Relaxed structures: In0.75Ga0.25As/In0.3125Al0.6875As on In0.25Al0.75As(001)

Each layer is strained to the substrate's lattice, and an alloy is one quasirandom cell.

Bulk In0.3125Al0.6875As, strained in its (001) plane (11 Al, 16 As and 5 In atoms), relaxed in r2SCAN+rVV10:
32
Lattice="8.1614 0 0 0 8.1614 0 0 0 11.6293" pbc="T T T"
In 0.008 4.116 0.732
Al 4.076 4.114 0.726
In 0.011 8.124 0.726
In 4.073 8.129 0.721
As 6.023 4.193 2.201
As 2.139 4.082 2.271
As 6.122 8.056 2.293
As 2.043 0.003 2.362
Al 2.055 2.059 3.713
In 6.108 2.065 3.713
Al 2.056 6.105 3.707
Al 6.108 6.102 3.709
As 4.093 6.119 5.114
As 8.151 6.106 5.092
As 0.097 2.049 5.202
As 3.983 2.042 5.224
Al 4.083 4.111 6.541
Al 8.158 4.108 6.54
Al 4.083 8.131 6.542
Al 8.158 8.129 6.541
As 6.118 4.079 7.947
As 2.041 4.19 7.883
As 2.05 8.053 7.905
As 6.107 0 7.968
In 2.061 2.054 9.374
Al 6.1 2.054 9.376
Al 2.057 6.107 9.374
Al 6.102 6.106 9.369
As 0.009 6.119 10.699
As 8.063 2.039 10.812
As 4.069 6.022 10.791
As 4.179 2.139 10.903

A superlattice of the two layers (15 Al, 48 As, 5 Ga and 28 In atoms), relaxed in r2SCAN:
96
Lattice="8.1614 0 0 0 8.1614 0 0 0 36.0246" pbc="T T T"
Ga 4.049 4.104 0.801
In 0.033 8.132 0.784
In 4.054 8.135 0.786
In 0.029 4.107 0.851
As 2.163 4.121 2.34
As 5.999 4.087 2.263
As 6.114 8.156 2.334
As 2.054 8.126 2.411
In 2.11 2.059 3.92
In 6.053 2.059 3.893
In 6.056 6.103 3.91
In 2.113 6.105 4.021
As 8.153 2.053 5.393
As 8.126 6.112 5.456
As 4.092 2.041 5.615
As 4.131 6.123 5.677
Ga 4.105 0.026 7.029
In 8.126 0.028 7.006
Ga 4.106 4.057 7.027
In 8.128 4.056 7.01
As 2.137 0 8.449
As 2.13 4.078 8.433
As 6.024 3.987 8.538
As 6.012 0.099 8.553
In 2.085 2.049 10.036
Ga 6.056 2.055 10.03
In 2.102 6.109 10.035
In 6.067 6.114 10.037
As 8.051 2.026 11.438
As 0.003 6.142 11.546
As 4.174 2.123 11.592
As 4.086 6.03 11.701
In 4.104 0.027 13.134
In 8.127 0.035 13.124
Ga 4.11 4.048 13.104
In 8.135 4.052 13.067
As 2.132 4.033 14.528
As 6.031 4.069 14.601
As 2.042 0.034 14.683
As 6.109 0.005 14.757
In 2.083 6.066 16.154
In 2.083 2.087 16.255
In 6.077 2.088 16.286
In 6.076 6.068 16.267
As 0.041 6.089 17.739
As 0.012 2.067 17.8
As 4.066 2.15 17.936
As 4.032 6.008 17.876
In 0.043 8.136 19.325
In 0.039 4.102 19.39
Al 4.045 4.102 19.395
In 4.044 8.14 19.367
As 6.027 4.181 20.816
As 2.138 4.081 20.95
As 6.137 8.065 20.879
As 2.031 0.001 21.013
In 6.113 2.057 22.324
Al 6.111 6.108 22.299
Al 2.053 2.053 22.357
Al 2.053 6.11 22.35
As 4.106 6.123 23.717
As 8.139 6.108 23.701
As 0.09 2.047 23.82
As 3.993 2.04 23.837
Al 4.091 4.113 25.139
Al 8.154 4.111 25.138
Al 4.091 8.13 25.14
Al 8.154 8.127 25.14
As 6.123 4.08 26.539
As 2.041 4.192 26.466
As 2.052 8.053 26.482
As 6.11 0 26.555
In 2.06 2.05 27.947
Al 2.056 6.112 27.945
Al 6.109 6.111 27.943
Al 6.107 2.05 27.951
As 4.073 6.027 29.34
As 0.011 6.136 29.268
As 8.064 2.023 29.387
As 4.184 2.134 29.458
In 0.008 4.117 30.898
Al 4.085 4.117 30.883
In 4.082 8.125 30.898
In 0.009 8.12 30.952
As 2.148 4.084 32.399
As 6.022 4.204 32.354
As 2.072 0.003 32.549
As 6.101 8.05 32.506
Al 2.077 2.088 33.854
In 6.091 2.091 33.875
Al 2.073 6.08 33.85
Al 6.09 6.076 33.899
As 0.013 6.086 35.185
As 0.113 2.069 35.28
As 4.067 6.017 35.292
As 3.972 2.142 35.382
